Relaxed structures: P63/mmc BN(0001) on P42/mbc SeO2(100)

8 cells of BN(0001) on 1 of SeO2(100), with [11-20] along [001]; the film is strained by +1.1% and −4.9% in the plane and −0.9% along its normal. The learned potential PET-MAD placed the film on the substrate, for up to three pairs of terminations. DFT then relaxed up to 6 Å on each side of the interface, with the rest of the substrate held and the rest of the film rigid, and the same atoms of each slab alone.

The interface (48 B, 48 N, 40 O and 20 Se atoms), relaxed in r2SCAN+rVV10:
156
Lattice="5.0592 0 0 0 8.2437 0 0 0 53.76" pbc="T T F"
O 5.044 2.524 6.613
Se 5.049 2.302 8.186
O 1.252 0.961 8.372
O 3.795 0.953 8.386
O 2.537 3.682 8.545
Se 2.529 5.262 8.903
Se 2.516 1.067 9.609
O 1.21 5.241 10.112
O 2.512 7.723 10.069
O 3.812 5.259 10.157
Se 5.05 6.588 10.293
O 5.055 1.466 10.957
O 0.01 6.756 11.903
Se 5.058 1.723 12.56
O 1.27 3.013 12.621
O 3.791 3.016 12.624
O 2.53 0.502 12.909
Se 2.53 7.13 13.194
Se 2.53 3.008 13.911
O 2.53 4.624 14.196
Se 0 5.824 14.499
O 1.265 7.114 14.483
O 3.794 7.114 14.483
O 0 2.704 15.111
O 0 5.539 16.116
O 1.265 1.13 16.743
O 3.794 1.13 16.743
Se 0 2.42 16.727
O 2.53 3.619 17.031
Se 2.53 5.236 17.315
Se 2.53 1.114 18.033
O 2.53 7.741 18.318
O 1.265 5.252 18.605
O 3.794 5.252 18.605
Se 0 6.542 18.621
O 0 1.418 19.233
O 0 6.826 20.238
Se 0 1.702 20.849
O 1.265 2.992 20.865
O 3.794 2.992 20.865
O 2.53 0.502 21.153
Se 2.53 7.13 21.437
Se 2.53 3.008 22.155
O 2.531 4.609 22.447
Se 0.001 5.817 22.734
O 1.265 7.114 22.719
O 3.796 7.114 22.716
O 0.034 2.678 23.454
O 0 5.507 24.328
Se 5.055 2.586 25.075
O 3.804 1.281 25.225
O 1.198 1.244 25.325
O 2.517 3.692 25.349
Se 2.526 5.305 25.69
Se 2.544 1.26 26.512
Se 5.058 6.676 26.829
O 2.559 7.909 26.782
O 1.254 5.319 26.923
O 3.806 5.311 26.916
O 0.004 7.238 28.315
N 1.387 2.746 30.028
N 3.915 2.746 30.028
B 0.121 3.442 30.129
B 2.651 3.445 30.126
B 1.383 1.371 30.412
B 3.918 1.371 30.41
N 0.121 4.826 30.434
N 2.651 4.832 30.426
N 2.65 0.71 30.609
B 1.385 5.494 30.641
B 3.917 5.495 30.645
N 0.12 0.72 30.66
B 0.12 7.563 30.911
B 2.651 7.561 30.904
N 1.386 6.872 30.986
N 3.914 6.872 30.998
N 0.161 2.706 33.512
N 2.691 2.705 33.509
B 0.159 4.114 33.647
B 2.689 4.113 33.647
B 1.426 2.035 33.664
B 3.956 2.034 33.665
N 1.424 4.785 33.771
N 3.953 4.787 33.771
N 1.426 0.671 34.024
N 3.955 0.67 34.025
B 1.425 6.159 34.102
B 3.954 6.161 34.102
B 0.161 8.237 34.139
B 2.69 8.237 34.14
N 0.16 6.829 34.248
N 2.689 6.83 34.249
N 0.16 0.151 37.283
N 2.69 0.151 37.283
B 1.425 0.816 37.283
B 3.954 0.816 37.283
N 1.425 2.212 37.283
N 3.955 2.212 37.283
B 0.16 2.877 37.283
B 2.69 2.877 37.283
N 0.16 4.272 37.283
N 2.69 4.272 37.283
B 1.425 4.938 37.283
B 3.954 4.938 37.283
N 1.425 6.333 37.283
N 3.955 6.333 37.283
B 0.16 6.999 37.283
B 2.69 6.999 37.283
B 0.156 0.147 40.498
B 2.686 0.147 40.498
N 1.421 0.812 40.496
N 3.951 0.812 40.496
B 1.421 2.208 40.498
B 3.951 2.208 40.498
N 0.156 2.872 40.496
N 2.686 2.872 40.496
B 0.156 4.269 40.498
B 2.686 4.269 40.498
N 1.421 4.933 40.496
N 3.951 4.933 40.496
B 1.421 6.33 40.498
B 3.951 6.33 40.498
N 0.156 6.994 40.496
N 2.686 6.994 40.496
N 0.165 0.183 43.784
N 2.694 0.183 43.784
B 1.429 0.848 43.784
B 3.959 0.848 43.784
N 1.43 2.244 43.784
N 3.959 2.244 43.784
B 0.164 2.909 43.784
B 2.694 2.909 43.784
N 0.165 4.305 43.784
N 2.694 4.305 43.784
B 1.429 4.97 43.784
B 3.959 4.97 43.784
N 1.43 6.366 43.784
N 3.959 6.366 43.784
B 0.164 7.031 43.784
B 2.694 7.031 43.784
B 0.163 0.121 47.096
B 2.693 0.121 47.096
N 1.428 0.786 47.093
N 3.957 0.786 47.093
B 1.428 2.182 47.096
B 3.958 2.182 47.096
N 0.163 2.847 47.093
N 2.692 2.847 47.093
B 0.163 4.242 47.096
B 2.693 4.242 47.096
N 1.428 4.908 47.093
N 3.957 4.908 47.093
B 1.428 6.303 47.096
B 3.958 6.303 47.096
N 0.163 6.969 47.093
N 2.692 6.969 47.093

The strained slab of P63/mmc BN(0001) alone (48 B and 48 N atoms), relaxed in r2SCAN+rVV10:
96
Lattice="5.0592 0 0 0 8.2437 0 0 0 30.24" pbc="T T F"
N 0.185 3.538 6.595
N 2.715 3.538 6.595
B 1.45 4.228 6.613
B 3.98 4.228 6.613
N 1.45 5.634 6.777
N 3.98 5.634 6.777
B 0.185 2.168 6.953
B 2.715 2.168 6.952
B 0.185 6.29 6.992
B 2.715 6.29 6.992
N 1.45 1.506 7.149
N 3.98 1.506 7.149
B 1.45 0.103 7.34
B 3.98 0.103 7.34
N 0.185 7.656 7.366
N 2.715 7.656 7.366
B 0.171 4.117 10.119
B 2.701 4.117 10.119
N 0.171 2.706 10.162
N 2.701 2.705 10.162
N 1.436 4.8 10.159
N 3.966 4.801 10.159
B 1.436 2.041 10.332
B 3.966 2.041 10.332
B 1.436 6.163 10.529
B 3.966 6.164 10.529
N 1.436 0.673 10.677
N 3.966 0.673 10.677
N 0.171 6.822 10.715
N 2.701 6.822 10.715
B 0.172 8.233 10.733
B 2.701 8.233 10.733
N 0.176 0.031 13.848
N 2.705 0.031 13.848
B 1.44 0.697 13.848
B 3.97 0.697 13.848
N 1.44 2.092 13.848
N 3.97 2.092 13.848
B 0.175 2.757 13.848
B 2.705 2.757 13.848
N 0.176 4.153 13.848
N 2.705 4.153 13.848
B 1.44 4.818 13.848
B 3.97 4.818 13.848
N 1.44 6.214 13.848
N 3.97 6.214 13.848
B 0.175 6.879 13.848
B 2.705 6.879 13.848
B 0.172 0.027 17.062
B 2.701 0.027 17.062
N 1.436 0.692 17.061
N 3.966 0.692 17.061
B 1.436 2.088 17.062
B 3.966 2.088 17.062
N 0.171 2.753 17.061
N 2.701 2.753 17.061
B 0.172 4.149 17.062
B 2.701 4.149 17.062
N 1.436 4.814 17.061
N 3.966 4.814 17.061
B 1.436 6.21 17.062
B 3.966 6.21 17.062
N 0.171 6.875 17.061
N 2.701 6.875 17.061
N 0.18 0.064 20.349
N 2.709 0.064 20.349
B 1.444 0.729 20.348
B 3.974 0.729 20.348
N 1.445 2.125 20.349
N 3.974 2.125 20.349
B 0.179 2.79 20.348
B 2.709 2.79 20.348
N 0.18 4.186 20.349
N 2.709 4.186 20.349
B 1.444 4.851 20.348
B 3.974 4.851 20.348
N 1.445 6.247 20.349
N 3.974 6.247 20.349
B 0.179 6.912 20.348
B 2.709 6.912 20.348
B 0.178 0.001 23.66
B 2.708 0.001 23.66
N 1.443 0.666 23.657
N 3.973 0.666 23.657
B 1.443 2.062 23.66
B 3.973 2.062 23.66
N 0.178 2.727 23.657
N 2.708 2.727 23.657
B 0.178 4.123 23.66
B 2.708 4.123 23.66
N 1.443 4.788 23.657
N 3.973 4.788 23.657
B 1.443 6.184 23.66
B 3.973 6.184 23.66
N 0.178 6.849 23.657
N 2.708 6.849 23.657
